Relaxed surfaces of Ni3Ir2 (R-3m)

Miller indices refer to the conventional cell with roughly a = 2.7 Å, c = 31.0 Å. A slab's termination, or an adsorbate's site, needn't be the most stable one. Unless it was free, the lattice is the bulk crystal's, which may come from another functional.

A (0001) slab (4 Ir and 6 Ni atoms, net moment 6.9 μB), relaxed in r2SCAN with the first 4 atoms held:
10
Lattice="2.6314 0 0 -1.3157 2.2789 0 0 0 32.9352" pbc="T T F"
Ni 0 0 13.473
Ni 1.316 0.76 15.416
Ir 0 1.519 17.519
Ni 0 0 19.624
Ir 0 0 7.204
Ni 1.316 0.76 9.252
Ir 0 1.519 11.37
Ir 1.316 0.76 21.731
Ni 0 1.519 23.824
Ni 0 0 25.72

A (01-15) slab (10 Ir and 15 Ni atoms, net moment 17.6 μB), relaxed in r2SCAN:
25
Lattice="2.6314 0 0 1.3157 11.0331 0 0 0 22.9226" pbc="T T F"
Ir 2.631 1.436 7.192
Ir 1.316 7.979 7.19
Ni 2.631 10.187 7.191
Ni 2.631 5.701 7.318
Ni 1.316 3.602 7.354
Ir 1.316 0.631 9.29
Ir 2.631 7.215 9.315
Ni 1.316 9.434 9.322
Ni 2.631 2.858 9.38
Ni 1.316 4.957 9.375
Ir 1.316 10.91 11.445
Ni 1.316 2.12 11.471
Ni 2.631 4.206 11.452
Ir 1.316 6.449 11.477
Ni 2.631 8.68 11.461
Ni 2.631 1.369 13.548
Ni 1.316 3.468 13.543
Ir 2.631 5.695 13.633
Ni 1.316 7.925 13.601
Ir 2.631 10.144 13.607
Ni 1.316 0.626 15.604
Ni 2.631 2.724 15.569
Ir 1.316 4.891 15.73
Ni 2.631 7.172 15.731
Ir 1.316 9.38 15.733

A (01-12) slab (10 Ir and 15 Ni atoms, net moment 17.6 μB), relaxed in r2SCAN:
25
Lattice="2.6314 0 0 0 10.4696 0 0 0 25.1243" pbc="T T F"
Ni 0 3.624 7.452
Ir 1.316 1.5 7.64
Ni 0 9.768 8.077
Ir 1.316 7.618 8.503
Ni 0 5.429 9.015
Ni 1.316 3.371 9.508
Ir 0 1.161 9.864
Ni 1.316 9.457 10.305
Ir 0 7.277 10.735
Ni 1.316 5.088 11.219
Ni 0 3.047 11.688
Ir 1.316 0.854 12.121
Ni 0 9.147 12.562
Ir 1.316 6.97 13.004
Ni 0 4.777 13.436
Ni 1.316 2.736 13.906
Ir 0 0.547 14.389
Ni 1.316 8.837 14.82
Ir 0 6.663 15.26
Ni 1.316 4.453 15.616
Ni 0 2.395 16.109
Ir 1.316 0.206 16.621
Ni 0 8.526 17.047
Ir 1.316 6.324 17.484
Ni 0 4.2 17.672

A (01-18) slab (12 Ir and 18 Ni atoms, net moment 21 μB), relaxed in r2SCAN:
30
Lattice="2.6314 0 0 0 12.0098 0 0 0 25.7854" pbc="T T F"
Ni 0 5.248 7.379
Ir 1.316 7.478 7.589
Ni 0 9.643 7.974
Ir 1.316 11.89 8.374
Ni 0 1.997 8.881
Ni 1.316 4.049 9.196
Ir 0 6.324 9.547
Ni 1.316 8.51 9.958
Ir 0 10.726 10.294
Ni 1.316 0.904 10.766
Ni 0 2.975 11.131
Ir 1.316 5.188 11.513
Ni 0 7.393 11.93
Ir 1.316 9.613 12.283
Ni 0 11.8 12.72
Ni 1.316 1.841 13.065
Ir 0 4.028 13.502
Ni 1.316 6.249 13.855
Ir 0 8.454 14.273
Ni 1.316 10.666 14.655
Ni 0 0.728 15.02
Ir 1.316 2.916 15.491
Ni 0 5.131 15.827
Ir 1.316 7.317 16.238
Ni 0 9.592 16.59
Ni 1.316 11.644 16.904
Ir 0 1.752 17.411
Ni 1.316 3.998 17.812
Ir 0 6.163 18.197
Ni 1.316 8.394 18.407
